Relaxed structures: Pmmn Cu3Al(001) on P-3m1 MgCl2(0001)

5 cells of Cu3Al(001) on 9 of MgCl2(0001), with [2-10] along [5-4-10]; the film is strained by −0.6% and −3.7% in the plane and +2.0% along its normal. The learned potential PET-MAD placed the film on the substrate, for up to three pairs of terminations. DFT then relaxed up to 6 Å on each side of the interface, with the rest of the substrate held and the rest of the film rigid, and the same atoms of each slab alone.

The interface (30 Al, 72 Cl, 90 Cu and 36 Mg atoms), relaxed in r2SCAN+rVV10:
228
Lattice="-1.8074 9.3914 0 -10.8443 0 0 0 0 48" pbc="T T F"
Cl -9.04 1.04 6.531
Cl -5.426 1.04 6.531
Cl -1.811 1.04 6.531
Cl -10.848 4.17 6.531
Cl -7.233 4.17 6.531
Cl -3.618 4.17 6.531
Cl -9.04 7.301 6.531
Cl -5.426 7.301 6.531
Cl -1.811 7.301 6.531
Mg -9.043 3.126 7.909
Mg -5.429 3.126 7.909
Mg -1.814 3.126 7.909
Mg -10.851 6.256 7.909
Mg -7.236 6.256 7.909
Mg -3.621 6.256 7.909
Mg -9.043 9.387 7.909
Mg -5.429 9.387 7.909
Mg -1.814 9.387 7.909
Cl -10.849 2.082 9.274
Cl -7.234 2.082 9.274
Cl -3.62 2.082 9.274
Cl -9.042 5.213 9.274
Cl -5.427 5.213 9.274
Cl -1.812 5.213 9.274
Cl -10.849 8.343 9.274
Cl -7.234 8.343 9.274
Cl -3.62 8.343 9.274
Cl -9.037 1.044 12.367
Cl -5.422 1.044 12.367
Cl -1.807 1.044 12.367
Cl -10.844 4.174 12.367
Cl -7.229 4.174 12.367
Cl -3.615 4.174 12.367
Cl -9.037 7.304 12.367
Cl -5.422 7.304 12.367
Cl -1.807 7.304 12.367
Mg -7.229 0 13.733
Mg -3.615 0 13.733
Mg 0 0 13.733
Mg -9.037 3.131 13.733
Mg -5.422 3.131 13.733
Mg -1.807 3.131 13.733
Mg -10.844 6.261 13.733
Mg -7.229 6.261 13.733
Mg -3.615 6.261 13.733
Cl -10.844 2.087 15.099
Cl -7.229 2.087 15.099
Cl -3.615 2.087 15.099
Cl -9.037 5.218 15.099
Cl -5.422 5.218 15.099
Cl -1.807 5.218 15.099
Cl -10.844 8.348 15.099
Cl -7.229 8.348 15.099
Cl -3.615 8.348 15.099
Cl -9.037 1.044 18.212
Cl -5.422 1.044 18.212
Cl -1.807 1.044 18.212
Cl -10.844 4.174 18.212
Cl -7.229 4.174 18.212
Cl -3.615 4.174 18.212
Cl -9.037 7.304 18.212
Cl -5.422 7.304 18.212
Cl -1.807 7.304 18.212
Mg -7.229 0 19.578
Mg -3.615 0 19.578
Mg 0 0 19.578
Mg -9.037 3.131 19.578
Mg -5.422 3.131 19.578
Mg -1.807 3.131 19.578
Mg -10.844 6.261 19.578
Mg -7.229 6.261 19.578
Mg -3.615 6.261 19.578
Cl -10.844 2.087 20.944
Cl -7.229 2.087 20.944
Cl -3.615 2.087 20.944
Cl -9.037 5.218 20.944
Cl -5.422 5.218 20.944
Cl -1.807 5.218 20.944
Cl -10.844 8.348 20.944
Cl -7.229 8.348 20.944
Cl -3.615 8.348 20.944
Cl -5.423 1.048 23.92
Cl -9.048 1.051 23.898
Cl -1.824 1.055 23.913
Cl -10.859 4.182 23.921
Cl -7.245 4.184 23.905
Cl -3.615 4.173 23.918
Cl -9.046 7.309 23.921
Cl -5.44 7.315 23.906
Cl -1.813 7.304 23.905
Mg -7.244 0.014 25.274
Mg -3.619 0.001 25.285
Mg -0.013 0.004 25.261
Mg -9.047 3.131 25.271
Mg -5.436 3.142 25.275
Mg -1.813 3.136 25.294
Mg -10.856 6.273 25.286
Mg -7.237 6.261 25.281
Mg -3.63 6.27 25.266
Cl -10.855 2.08 26.639
Cl -7.24 2.1 26.628
Cl -9.057 5.214 26.649
Cl -5.429 5.223 26.629
Cl -7.244 8.349 26.65
Cl -3.62 8.347 26.629
Cl -10.859 8.371 26.636
Cl -3.62 2.092 26.659
Cl -1.819 5.238 26.654
Cu -2.897 1.97 29.644
Cu -1.449 5.723 29.631
Cu -9.037 0.089 29.654
Cu -0.561 1.037 29.652
Cu -5.263 2.915 29.685
Cu -7.59 3.849 29.677
Cu -9.956 4.793 29.652
Cu -3.818 6.671 29.672
Cu -6.147 7.606 29.672
Cu -8.512 8.55 29.674
Al -4.797 0.564 30.342
Cu -7.15 1.5 30.342
Al -9.498 2.443 30.322
Cu -1.004 3.381 30.331
Al -3.351 4.318 30.33
Cu -5.705 5.26 30.341
Al -8.052 6.201 30.337
Cu -10.402 7.134 30.335
Al -1.905 8.074 30.316
Cu -4.258 9.02 30.336
Al -11.132 5.26 31.849
Cu -10.226 0.565 31.907
Al -1.734 1.507 31.852
Cu -4.077 2.443 31.92
Al -6.431 3.382 31.872
Cu -8.782 4.323 31.917
Cu -2.631 6.199 31.909
Al -4.986 7.141 31.866
Cu -7.333 8.079 31.924
Al -9.684 9.015 31.862
Cu -3.624 0.096 32.684
Cu -5.98 1.034 32.684
Cu -8.329 1.973 32.678
Cu -10.68 2.912 32.674
Cu -2.178 3.853 32.68
Cu -4.53 4.792 32.678
Cu -6.881 5.73 32.683
Cu -9.236 6.668 32.681
Cu -11.58 7.609 32.675
Cu -3.085 8.547 32.672
Cu -9.055 0.096 34.138
Cu -0.555 1.034 34.135
Cu -2.905 1.975 34.14
Cu -5.253 2.913 34.141
Cu -7.609 3.852 34.141
Cu -9.956 4.79 34.138
Cu -1.461 5.732 34.137
Cu -3.806 6.67 34.138
Cu -6.16 7.609 34.142
Cu -8.509 8.547 34.141
Cu -7.153 1.505 34.943
Cu -1.008 3.383 34.943
Cu -5.707 5.261 34.943
Cu -10.406 7.14 34.943
Cu -4.261 9.018 34.943
Al -4.804 0.565 34.961
Al -9.503 2.443 34.961
Al -3.358 4.321 34.961
Al -8.057 6.199 34.961
Al -1.912 8.078 34.961
Cu -10.226 0.565 36.43
Al -1.731 1.503 36.413
Cu -4.081 2.443 36.43
Al -6.43 3.382 36.413
Cu -8.78 4.322 36.43
Al -11.13 5.26 36.413
Cu -2.635 6.2 36.43
Al -4.984 7.138 36.413
Cu -7.335 8.078 36.43
Al -9.684 9.017 36.413
Cu -3.624 0.093 37.194
Cu -5.981 1.034 37.193
Cu -8.324 1.972 37.194
Cu -10.681 2.913 37.193
Cu -2.179 3.85 37.194
Cu -4.535 4.791 37.193
Cu -6.878 5.728 37.194
Cu -9.235 6.669 37.193
Cu -11.577 7.607 37.194
Cu -3.09 8.547 37.193
Cu -9.043 0.092 38.67
Cu -0.561 1.036 38.669
Cu -2.898 1.97 38.67
Cu -5.26 2.914 38.669
Cu -7.597 3.848 38.67
Cu -9.959 4.792 38.669
Cu -1.452 5.727 38.67
Cu -3.814 6.67 38.669
Cu -6.151 7.605 38.67
Cu -8.513 8.549 38.669
Al -4.804 0.564 39.42
Cu -7.152 1.502 39.405
Al -9.504 2.442 39.42
Cu -1.007 3.381 39.405
Al -3.359 4.321 39.42
Cu -5.707 5.259 39.405
Al -8.058 6.199 39.42
Cu -10.406 7.137 39.405
Al -1.913 8.077 39.42
Cu -4.261 9.015 39.405
Cu -10.223 0.561 40.949
Cu -4.078 2.439 40.949
Cu -8.777 4.318 40.949
Cu -2.632 6.196 40.949
Cu -7.331 8.074 40.949
Al -1.727 1.5 41.019
Al -6.427 3.378 41.019
Al -11.126 5.256 41.019
Al -4.981 7.135 41.019
Al -9.68 9.013 41.019
Cu -3.636 0.093 41.618
Cu -5.964 1.027 41.622
Cu -8.335 1.971 41.618
Cu -10.663 2.905 41.622
Cu -2.19 3.85 41.618
Cu -4.518 4.784 41.622
Cu -6.889 5.728 41.618
Cu -9.217 6.662 41.622
Cu -11.588 7.606 41.618
Cu -3.072 8.54 41.622

The strained slab of Pmmn Cu3Al(001) alone (30 Al and 90 Cu atoms), relaxed in r2SCAN+rVV10:
120
Lattice="-1.8074 9.3914 0 -10.8443 0 0 0 0 25.6" pbc="T T F"
Cu -9.041 0.092 6.79
Cu -0.57 1.039 6.79
Cu -2.896 1.971 6.79
Cu -5.269 2.917 6.79
Cu -7.595 3.849 6.79
Cu -9.968 4.795 6.79
Cu -1.45 5.727 6.79
Cu -3.823 6.674 6.79
Cu -6.149 7.606 6.79
Cu -8.522 8.552 6.79
Al -4.805 0.565 7.426
Al -9.504 2.444 7.427
Al -3.359 4.322 7.426
Al -8.058 6.2 7.426
Al -1.913 8.079 7.426
Cu -7.155 1.505 7.46
Cu -1.01 3.383 7.46
Cu -5.709 5.261 7.459
Cu -10.408 7.14 7.46
Cu -4.263 9.018 7.46
Cu -10.229 0.566 9.034
Al -1.734 1.506 8.99
Cu -4.084 2.444 9.034
Al -6.433 3.384 8.99
Cu -8.783 4.323 9.034
Al -11.132 5.262 8.99
Cu -2.638 6.201 9.034
Al -4.987 7.14 8.989
Cu -7.337 8.079 9.034
Al -9.687 9.018 8.99
Cu -3.632 0.097 9.795
Cu -5.981 1.035 9.794
Cu -8.331 1.976 9.795
Cu -10.68 2.913 9.794
Cu -2.186 3.854 9.795
Cu -4.535 4.792 9.794
Cu -6.885 5.732 9.795
Cu -9.234 6.67 9.794
Cu -11.584 7.611 9.795
Cu -3.089 8.548 9.794
Cu -9.057 0.098 11.259
Cu -0.557 1.035 11.259
Cu -2.912 1.976 11.259
Cu -5.256 2.913 11.259
Cu -7.611 3.855 11.259
Cu -9.956 4.792 11.259
Cu -1.466 5.733 11.259
Cu -3.811 6.67 11.259
Cu -6.165 7.611 11.259
Cu -8.51 8.548 11.259
Al -4.807 0.566 12.075
Cu -7.157 1.506 12.056
Al -9.506 2.445 12.075
Cu -1.011 3.385 12.056
Al -3.361 4.323 12.075
Cu -5.711 5.263 12.056
Al -8.06 6.201 12.075
Cu -10.41 7.141 12.056
Al -1.915 8.079 12.075
Cu -4.265 9.02 12.056
Cu -10.23 0.567 13.543
Al -1.734 1.505 13.526
Cu -4.085 2.445 13.543
Al -6.434 3.383 13.526
Cu -8.784 4.323 13.543
Al -11.133 5.262 13.526
Cu -2.639 6.202 13.543
Al -4.988 7.14 13.526
Cu -7.338 8.08 13.543
Al -9.687 9.018 13.526
Cu -3.628 0.095 14.307
Cu -5.985 1.036 14.306
Cu -8.327 1.973 14.307
Cu -10.684 2.914 14.306
Cu -2.182 3.852 14.307
Cu -4.539 4.793 14.306
Cu -6.881 5.73 14.307
Cu -9.238 6.671 14.306
Cu -11.58 7.608 14.307
Cu -3.093 8.549 14.306
Cu -9.047 0.093 15.784
Cu -0.564 1.037 15.783
Cu -2.901 1.972 15.784
Cu -5.263 2.916 15.783
Cu -7.601 3.85 15.784
Cu -9.962 4.794 15.783
Cu -1.456 5.728 15.784
Cu -3.817 6.672 15.783
Cu -6.155 7.606 15.784
Cu -8.516 8.55 15.783
Al -4.808 0.566 16.534
Cu -7.156 1.504 16.518
Al -9.507 2.444 16.534
Cu -1.011 3.382 16.518
Al -3.362 4.322 16.534
Cu -5.71 5.261 16.518
Al -8.061 6.201 16.534
Cu -10.409 7.139 16.518
Al -1.916 8.079 16.534
Cu -4.264 9.017 16.518
Cu -10.226 0.563 18.062
Al -1.731 1.502 18.132
Cu -4.081 2.441 18.062
Al -6.43 3.38 18.132
Cu -8.78 4.319 18.062
Al -11.129 5.258 18.132
Cu -2.635 6.197 18.062
Al -4.984 7.136 18.132
Cu -7.334 8.076 18.062
Al -9.683 9.015 18.132
Cu -3.639 0.095 18.732
Cu -5.967 1.029 18.735
Cu -8.338 1.973 18.732
Cu -10.666 2.907 18.735
Cu -2.193 3.851 18.732
Cu -4.521 4.785 18.735
Cu -6.892 5.729 18.732
Cu -9.22 6.664 18.735
Cu -11.591 7.608 18.732
Cu -3.075 8.542 18.735

The interface (30 Al, 72 Cl, 90 Cu and 36 Mg atoms), relaxed in r2SCAN+rVV10:
228
Lattice="-1.8074 9.3914 0 -10.8443 0 0 0 0 50.4" pbc="T T F"
Cl -9.04 1.04 7.574
Cl -5.426 1.04 7.574
Cl -1.811 1.04 7.574
Cl -10.848 4.17 7.574
Cl -7.233 4.17 7.574
Cl -3.618 4.17 7.574
Cl -9.04 7.301 7.574
Cl -5.426 7.301 7.574
Cl -1.811 7.301 7.574
Mg -9.043 3.126 8.952
Mg -5.429 3.126 8.952
Mg -1.814 3.126 8.952
Mg -10.851 6.256 8.952
Mg -7.236 6.256 8.952
Mg -3.621 6.256 8.952
Mg -9.043 9.387 8.952
Mg -5.429 9.387 8.952
Mg -1.814 9.387 8.952
Cl -10.849 2.082 10.316
Cl -7.234 2.082 10.316
Cl -3.62 2.082 10.316
Cl -9.042 5.213 10.316
Cl -5.427 5.213 10.316
Cl -1.812 5.213 10.316
Cl -10.849 8.343 10.316
Cl -7.234 8.343 10.316
Cl -3.62 8.343 10.316
Cl -9.037 1.044 13.41
Cl -5.422 1.044 13.41
Cl -1.807 1.044 13.41
Cl -10.844 4.174 13.41
Cl -7.229 4.174 13.41
Cl -3.615 4.174 13.41
Cl -9.037 7.304 13.41
Cl -5.422 7.304 13.41
Cl -1.807 7.304 13.41
Mg -7.229 0 14.776
Mg -3.615 0 14.776
Mg 0 0 14.776
Mg -9.037 3.131 14.776
Mg -5.422 3.131 14.776
Mg -1.807 3.131 14.776
Mg -10.844 6.261 14.776
Mg -7.229 6.261 14.776
Mg -3.615 6.261 14.776
Cl -10.844 2.087 16.142
Cl -7.229 2.087 16.142
Cl -3.615 2.087 16.142
Cl -9.037 5.218 16.142
Cl -5.422 5.218 16.142
Cl -1.807 5.218 16.142
Cl -10.844 8.348 16.142
Cl -7.229 8.348 16.142
Cl -3.615 8.348 16.142
Cl -9.037 1.044 19.254
Cl -5.422 1.044 19.254
Cl -1.807 1.044 19.254
Cl -10.844 4.174 19.254
Cl -7.229 4.174 19.254
Cl -3.615 4.174 19.254
Cl -9.037 7.304 19.254
Cl -5.422 7.304 19.254
Cl -1.807 7.304 19.254
Mg -7.229 0 20.62
Mg -3.615 0 20.62
Mg 0 0 20.62
Mg -9.037 3.131 20.62
Mg -5.422 3.131 20.62
Mg -1.807 3.131 20.62
Mg -10.844 6.261 20.62
Mg -7.229 6.261 20.62
Mg -3.615 6.261 20.62
Cl -10.844 2.087 21.986
Cl -7.229 2.087 21.986
Cl -3.615 2.087 21.986
Cl -9.037 5.218 21.986
Cl -5.422 5.218 21.986
Cl -1.807 5.218 21.986
Cl -10.844 8.348 21.986
Cl -7.229 8.348 21.986
Cl -3.615 8.348 21.986
Cl -9.024 1.046 24.989
Cl -5.398 1.046 25.002
Cl -1.793 1.044 24.987
Cl -10.824 4.179 24.987
Cl -7.215 4.174 24.99
Cl -3.599 4.175 24.995
Cl -9.012 7.31 24.996
Cl -5.408 7.304 24.989
Cl -1.795 7.309 24.989
Mg -1.782 3.133 26.344
Mg -10.826 6.271 26.348
Mg -10.832 0.001 26.363
Mg -7.217 0.012 26.358
Mg -9.02 3.126 26.362
Mg -5.413 3.141 26.365
Mg -7.205 6.253 26.365
Mg -3.606 6.268 26.363
Mg -5.394 9.386 26.359
Cl -10.837 2.09 27.724
Cl -7.21 2.09 27.729
Cl -3.592 2.092 27.724
Cl -9.025 5.218 27.72
Cl -5.404 5.22 27.734
Cl -1.789 5.223 27.713
Cl -7.208 8.346 27.725
Cl -3.6 8.35 27.732
Cl -10.823 8.352 27.719
Al -3.524 2.282 30.922
Al -8.223 4.165 30.95
Al -2.075 6.037 30.934
Al -6.778 7.921 30.925
Al -9.667 0.405 30.953
Cu -1.172 1.343 30.975
Cu -5.874 3.224 30.978
Cu -10.572 5.101 30.99
Cu -4.426 6.979 30.968
Cu -9.127 8.859 30.99
Cu -5.417 0.875 31.65
Cu -3.971 4.63 31.645
Cu -6.325 5.574 31.646
Cu -2.527 8.386 31.647
Cu -4.882 9.328 31.645
Cu -7.771 1.814 31.653
Cu -10.119 2.755 31.654
Cu -1.628 3.689 31.651
Cu -8.671 6.514 31.655
Cu -11.024 7.446 31.66
Cu -10.848 0.877 33.174
Cu -2.348 1.812 33.169
Cu -4.698 2.754 33.168
Cu -7.042 3.691 33.175
Cu -9.399 4.635 33.178
Cu -11.747 5.567 33.176
Cu -3.256 6.511 33.167
Cu -5.598 7.448 33.167
Cu -7.95 8.39 33.173
Cu -10.298 9.325 33.18
Cu -4.244 0.405 33.93
Cu -8.945 2.284 33.93
Cu -2.801 4.162 33.929
Cu -7.496 6.04 33.93
Cu -12.201 7.918 33.93
Al -6.593 1.345 33.971
Al -11.297 3.222 33.972
Al -5.148 5.101 33.968
Al -9.848 6.979 33.974
Al -3.705 8.857 33.969
Al -9.669 0.405 35.432
Cu -1.175 1.344 35.447
Al -3.524 2.284 35.43
Cu -5.872 3.223 35.446
Al -8.222 4.162 35.432
Cu -10.573 5.101 35.447
Al -2.079 6.04 35.431
Cu -4.427 6.979 35.446
Al -6.776 7.919 35.431
Cu -9.126 8.858 35.447
Cu -5.418 0.873 36.24
Cu -7.773 1.816 36.239
Cu -10.118 2.751 36.24
Cu -1.628 3.694 36.239
Cu -3.973 4.629 36.24
Cu -6.327 5.573 36.239
Cu -8.672 6.508 36.24
Cu -11.026 7.451 36.239
Cu -2.527 8.386 36.24
Cu -4.881 9.329 36.239
Cu -10.846 0.877 37.692
Cu -2.346 1.813 37.691
Cu -4.701 2.756 37.692
Cu -7.045 3.691 37.691
Cu -9.4 4.634 37.692
Cu -11.744 5.569 37.691
Cu -3.255 6.512 37.692
Cu -5.599 7.448 37.691
Cu -7.954 8.391 37.692
Cu -10.298 9.326 37.691
Cu -4.246 0.406 38.462
Al -6.596 1.345 38.461
Cu -8.946 2.284 38.462
Al -11.296 3.224 38.461
Cu -2.8 4.162 38.462
Al -5.151 5.102 38.461
Cu -7.5 6.04 38.462
Al -9.85 6.98 38.461
Cu -12.199 7.919 38.462
Al -3.705 8.858 38.461
Al -9.668 0.405 39.934
Al -3.523 2.283 39.934
Al -8.222 4.162 39.934
Al -2.077 6.04 39.934
Al -6.776 7.918 39.934
Cu -1.173 1.344 39.958
Cu -5.872 3.223 39.958
Cu -10.572 5.101 39.958
Cu -4.427 6.979 39.958
Cu -9.126 8.857 39.958
Cu -5.42 0.874 40.696
Cu -7.77 1.813 40.697
Cu -10.119 2.752 40.696
Cu -1.625 3.691 40.697
Cu -3.974 4.63 40.696
Cu -6.324 5.569 40.697
Cu -8.673 6.508 40.696
Cu -11.024 7.448 40.697
Cu -2.528 8.387 40.696
Cu -4.878 9.326 40.697
Cu -10.834 0.872 42.221
Cu -2.352 1.815 42.218
Cu -4.689 2.75 42.221
Cu -7.051 3.693 42.218
Cu -9.388 4.628 42.221
Cu -11.75 5.572 42.218
Cu -3.243 6.506 42.221
Cu -5.605 7.45 42.218
Cu -7.942 8.385 42.221
Cu -10.304 9.328 42.218
Cu -4.245 0.405 42.895
Al -6.594 1.344 42.932
Cu -8.944 2.283 42.895
Al -11.294 3.223 42.932
Cu -2.799 4.161 42.895
Al -5.149 5.101 42.932
Cu -7.498 6.039 42.895
Al -9.848 6.979 42.932
Cu -12.197 7.918 42.895
Al -3.703 8.857 42.932

The strained slab of Pmmn Cu3Al(001) alone (30 Al and 90 Cu atoms), relaxed in r2SCAN+rVV10:
120
Lattice="-1.8074 9.3914 0 -10.8443 0 0 0 0 25.6" pbc="T T F"
Al -9.67 0.408 6.76
Cu -1.175 1.347 6.821
Al -3.525 2.286 6.76
Cu -5.874 3.225 6.821
Al -8.224 4.165 6.761
Cu -10.573 5.104 6.821
Al -2.079 6.043 6.761
Cu -4.428 6.982 6.821
Al -6.778 7.921 6.761
Cu -9.128 8.86 6.821
Cu -5.421 0.877 7.489
Cu -7.773 1.817 7.489
Cu -10.12 2.756 7.489
Cu -1.628 3.695 7.489
Cu -3.975 4.634 7.489
Cu -6.327 5.574 7.489
Cu -8.674 6.512 7.489
Cu -11.026 7.452 7.489
Cu -2.529 8.39 7.489
Cu -4.881 9.33 7.489
Cu -10.847 0.878 9.01
Cu -2.349 1.816 9.01
Cu -4.701 2.757 9.01
Cu -7.048 3.694 9.01
Cu -9.401 4.635 9.01
Cu -11.747 5.573 9.01
Cu -3.256 6.513 9.01
Cu -5.602 7.451 9.01
Cu -7.955 8.392 9.01
Cu -10.301 9.329 9.01
Cu -4.248 0.408 9.766
Al -6.597 1.347 9.808
Cu -8.947 2.287 9.766
Al -11.297 3.225 9.807
Cu -2.802 4.165 9.766
Al -5.152 5.104 9.807
Cu -7.501 6.043 9.766
Al -9.851 6.982 9.807
Cu -12.201 7.921 9.766
Al -3.706 8.86 9.807
Al -9.67 0.408 11.27
Cu -1.175 1.347 11.283
Al -3.525 2.287 11.27
Cu -5.875 3.226 11.283
Al -8.224 4.165 11.27
Cu -10.574 5.104 11.283
Al -2.079 6.043 11.27
Cu -4.429 6.982 11.283
Al -6.778 7.921 11.27
Cu -9.128 8.86 11.283
Cu -5.42 0.876 12.073
Cu -7.775 1.819 12.073
Cu -10.119 2.754 12.073
Cu -1.63 3.697 12.073
Cu -3.974 4.632 12.073
Cu -6.329 5.576 12.073
Cu -8.674 6.511 12.073
Cu -11.028 7.454 12.073
Cu -2.528 8.389 12.073
Cu -4.883 9.332 12.073
Cu -10.848 0.88 13.526
Cu -2.348 1.816 13.525
Cu -4.702 2.759 13.526
Cu -7.047 3.694 13.525
Cu -9.402 4.637 13.526
Cu -11.746 5.572 13.525
Cu -3.256 6.515 13.526
Cu -5.601 7.451 13.525
Cu -7.956 8.394 13.526
Cu -10.3 9.329 13.525
Cu -4.248 0.409 14.296
Al -6.598 1.348 14.294
Cu -8.947 2.287 14.296
Al -11.297 3.227 14.294
Cu -2.802 4.165 14.296
Al -5.152 5.105 14.294
Cu -7.501 6.043 14.296
Al -9.851 6.983 14.294
Cu -12.201 7.922 14.296
Al -3.706 8.861 14.294
Al -9.67 0.408 15.768
Cu -1.175 1.347 15.792
Al -3.525 2.286 15.768
Cu -5.874 3.226 15.792
Al -8.224 4.165 15.768
Cu -10.573 5.104 15.792
Al -2.079 6.043 15.768
Cu -4.428 6.982 15.792
Al -6.778 7.921 15.768
Cu -9.128 8.861 15.792
Cu -5.421 0.877 16.53
Cu -7.772 1.816 16.531
Cu -10.12 2.755 16.53
Cu -1.627 3.694 16.531
Cu -3.975 4.633 16.53
Cu -6.326 5.572 16.531
Cu -8.675 6.511 16.53
Cu -11.025 7.451 16.531
Cu -2.53 8.39 16.53
Cu -4.88 9.329 16.531
Cu -10.836 0.875 18.054
Cu -2.354 1.818 18.051
Cu -4.691 2.753 18.054
Cu -7.053 3.696 18.051
Cu -9.39 4.631 18.054
Cu -11.752 5.575 18.051
Cu -3.245 6.509 18.054
Cu -5.607 7.453 18.051
Cu -7.944 8.388 18.054
Cu -10.306 9.331 18.051
Cu -4.246 0.408 18.728
Cu -8.945 2.286 18.728
Cu -2.8 4.164 18.728
Cu -7.5 6.042 18.728
Cu -12.199 7.921 18.728
Al -6.596 1.347 18.766
Al -11.295 3.225 18.766
Al -5.15 5.104 18.766
Al -9.849 6.982 18.766
Al -3.704 8.86 18.766
